Relaxed structures from a DFT study of these cases:
- MoOCl4 adsorbed on a full inhibitor layer of butylphosphonic acid (bound by BuPO3H2 + OH* → PC4H10O3* + H2O; 5.4 per nm²) on amorphous Al2O3 with 7.2 OH per nm²
- the reaction [C4H9O3P]H* + MoOCl4 → [C4H9O3P]MoOCl3* + HCl at a full inhibitor layer of butylphosphonic acid (bound by BuPO3H2 + OH* → PC4H10O3* + H2O; 5.4 per nm²) on amorphous Al2O3 with 7.2 OH per nm²
- the reaction O-H* + MoOCl4 → O-MoOCl3* + HCl at a full inhibitor layer of butylphosphonic acid (bound by BuPO3H2 + OH* → PC4H10O3* + H2O; 5.4 per nm²) on amorphous Al2O3 with 7.2 OH per nm²
- MoOCl4 adsorbed on a full inhibitor layer of butylphosphonic acid (bound by BuPO3H2 + OH* → PC4H10O3* + H2O; 5.4 per nm²), less one molecule per cell, on amorphous Al2O3 with 7.2 OH per nm²
- the reaction [C4H9O3P]H* + MoOCl4 → [C4H9O3P]MoOCl3* + HCl at a full inhibitor layer of butylphosphonic acid (bound by BuPO3H2 + OH* → PC4H10O3* + H2O; 5.4 per nm²), less one molecule per cell, on amorphous Al2O3 with 7.2 OH per nm²
- the reaction O-H* + MoOCl4 → O-MoOCl3* + HCl at a full inhibitor layer of butylphosphonic acid (bound by BuPO3H2 + OH* → PC4H10O3* + H2O; 5.4 per nm²), less one molecule per cell, on amorphous Al2O3 with 7.2 OH per nm²

They can include metastable forms and reference structures, such as a clean host or a free molecule. Learned potentials proposed many of the starting structures, and made any amorphous part.

A slab (Al36C20Cl3H58MoO72P5), relaxed in r2SCAN+rVV10 with the first 52 atoms held:
195
Lattice="10.3634 0 0 -0.0736 10.699 0 0 0 32.5" pbc="T T F"
H 0.559 4.656 6
H 9.607 0.713 6.199
H 5.632 10.403 6.731
O 0.467 5.129 6.829
O 9.748 10.666 6.761
H 9.216 6.821 7.071
O 5.081 10.394 7.52
H 5.85 3.325 7.611
H 1.074 0.032 7.696
O 8.667 6.339 7.703
O 9.895 2.857 7.856
O 7.309 9.059 7.923
O 7.394 1.112 8.008
O 5.21 2.731 8.013
O 2.407 3.369 8.13
Al 9.449 4.684 8.081
Al 1.776 5.05 8.104
O 2.843 6.349 8.106
Al 8.641 10.293 8.097
O 1.708 0.529 8.281
Al 1.059 2.227 8.485
Al 5.694 1.061 8.626
O 7.882 4.029 8.639
O 9.609 8.793 8.656
Al 8.473 2.212 8.85
Al 5.698 9.097 8.78
Al 8.071 7.672 8.858
O 3.776 9.044 9.201
Al 3.864 3.176 9.336
O 0.419 4.942 9.326
O 9.387 0.712 9.424
Al 3.141 7.388 9.432
O 4.031 1.361 9.509
O 6.329 7.542 9.528
Al 2.936 10.63 9.5
O 5.972 10.427 9.972
Al 6.879 4.149 10.114
O 0.801 2.328 10.245
O 5.134 4.168 10.174
Al 10.305 8.272 10.16
O 1.593 7.613 10.329
O 9.011 7.104 10.36
O 7.605 2.534 10.503
O 2.728 4.054 10.619
Al 0.226 0.58 10.739
O 4.096 6.629 10.674
Al 0.954 4.024 10.781
O 1.936 10.629 10.955
O 7.274 5.504 11.122
Al 5.875 6.843 11.183
O 9.971 9.604 11.252
Al 4.009 4.947 11.604
Al 8.892 5.926 11.688
Al 5.815 10.251 11.705
O 10.019 4.478 11.883
Al 8.181 1.949 12.083
Al 1.997 7.26 12.082
O 6.214 8.514 12.185
O 9.848 1.387 12.286
O 4.351 0.199 12.384
O 2.449 5.59 12.527
O 7.129 0.547 12.553
O 5.264 5.902 12.642
O 0.284 7.434 12.638
O 4.551 3.457 12.659
Al 2.475 10.373 12.669
Al 10.06 9.136 12.904
O 2.743 8.553 13.065
Al 4.053 1.838 13.172
O 7.69 3.241 13.237
O 2.361 1.468 13.369
O 8.646 5.869 13.45
O 0.837 10.273 13.463
Al 9.587 4.306 13.686
Al 6.008 3.543 13.769
Al 6.987 8.558 13.811
O 8.713 8.586 13.843
Al 0.56 1.315 13.919
Al 6.835 0.803 14.32
O 5.456 1.889 14.315
Al 2.22 5.242 14.254
Al 9.856 6.932 14.322
O 0.521 5.401 14.446
Al 5.07 6.115 14.35
O 10.049 2.821 14.545
O 3.387 6.539 14.713
O 6.205 9.875 14.737
O 6.297 7.29 14.822
O 2.824 3.79 15.035
Al 2.639 8.172 14.981
O 5.731 4.685 15.053
O 0.851 8.053 15.109
O 8.188 1.127 15.276
O 3.436 9.827 15.291
H 6.752 7.003 15.646
H 2.817 10.536 15.57
O 0.743 0.649 15.668
O 9.085 6.908 15.933
Al 8.798 2.659 16.019
H 0.509 8.239 15.993
Al 5.078 9.864 16.098
H 8.539 10.508 16.215
O 3.05 1.655 16.365
P 3.118 3.21 16.439
O 9.206 4.433 16.432
H 4.001 1.299 16.646
H 6.541 2.278 16.675
O 7.099 3.071 16.651
O 2.841 7.795 16.845
O 5.248 0.653 16.943
P 8.714 5.8 16.912
O 9.18 10.1 16.879
P 0.003 0.516 16.984
O 4.491 3.462 16.963
Al 5.904 4.55 17.017
O 7.193 5.832 17.06
O 5.233 8.453 17.074
O 4.645 6.014 17.204
H 0.937 3.466 17.328
O 9.721 1.857 17.374
H 1.904 4.931 17.444
P 4.166 7.408 17.533
C 1.926 3.843 17.588
H 5.367 0.905 17.901
H 1.345 9.612 17.926
H 1.973 0.54 18.27
C 1.011 10.604 18.261
H 0.157 6.229 18.401
H 9.265 7.457 18.399
C 9.435 6.373 18.452
O 6.032 4.18 18.893
C 2.311 3.493 19.028
H 2.612 2.442 19.103
O 5.376 1.683 19.29
H 3.197 4.068 19.313
C 3.975 7.678 19.282
H 3.467 8.644 19.347
H 6.099 8.102 19.438
H 8.332 2.513 19.595
H 9.798 9.976 19.61
H 0.287 3.207 19.667
C 8.842 5.823 19.738
H 7.751 5.866 19.681
H 3.29 6.932 19.698
C 0.391 10.509 19.658
P 6.019 2.941 19.762
H 9.102 4.77 19.832
H 0.908 4.825 19.942
H 0.243 0.817 20.027
C 1.172 3.765 19.995
C 5.285 7.745 20.078
H 1.483 8.768 20.241
C 7.647 2.631 20.444
H 5.563 6.743 20.416
C 1.337 9.788 20.613
H 2.32 10.275 20.577
H 7.92 0.524 20.848
H 8.976 7.625 20.883
H 4.946 9.706 20.861
H 7.937 3.546 20.966
H 0.049 6.63 20.989
C 9.316 6.587 20.968
O 5.179 3.403 21.096
C 5.129 8.701 21.258
C 7.701 1.439 21.407
C 1.521 3.406 21.426
H 1.792 2.352 21.519
H 7.241 8.993 21.63
H 2.368 4.016 21.759
H 4.234 8.429 21.831
H 6.721 1.268 21.859
H 9.735 1.6 22.1
H 0.703 3.606 22.12
H 10.228 9.268 22.115
C 0.852 9.733 22.051
H 7.715 5.854 22.235
C 6.334 8.729 22.181
C 8.802 5.974 22.263
H 9.239 4.985 22.426
H 0.853 0.032 22.487
C 8.725 1.649 22.519
Cl 4.103 1.166 22.61
H 6.498 7.756 22.648
H 1.534 9.15 22.673
Cl 4.357 5.657 22.767
H 8.609 2.664 22.912
Mo 4.734 3.376 22.895
H 6.205 9.465 22.976
H 9.048 6.589 23.131
H 8.584 10.329 23.326
C 8.568 0.662 23.666
O 6.192 3.26 23.672
H 7.583 0.774 24.126
H 9.321 0.825 24.439
Cl 3.23 3.394 24.647
